Relaxed crystal structures

Sr4As2O (I4/mmm), relaxed in PBEsol:
{"group": "I4/mmm", "cell": {"a": 4.804, "c": 16.19}, "sites": [["Sr", "4c", 0, 0.5, 0], ["Sr", "4e", 0, 0, 0.1732], ["As", "4e", 0, 0, 0.3642], ["O", "2a", 0, 0, 0]]}

Sr3TaAs3O (Pnma), relaxed in r2SCAN:
{"group": "Pnma", "cell": {"a": 6.424, "b": 10.716, "c": 13.023}, "sites": [["Sr", "4c", 0.2342, 0.25, 0.1296], ["Sr", "8d", 0.2473, 0.5437, 0.3721], ["Ta", "4c", 0.1577, 0.25, 0.5485], ["As", "4c", 0.2381, 0.25, 0.3649], ["As", "8d", 0.2385, 0.5491, 0.124], ["O", "4c", 0.3663, 0.25, 0.9465]]}
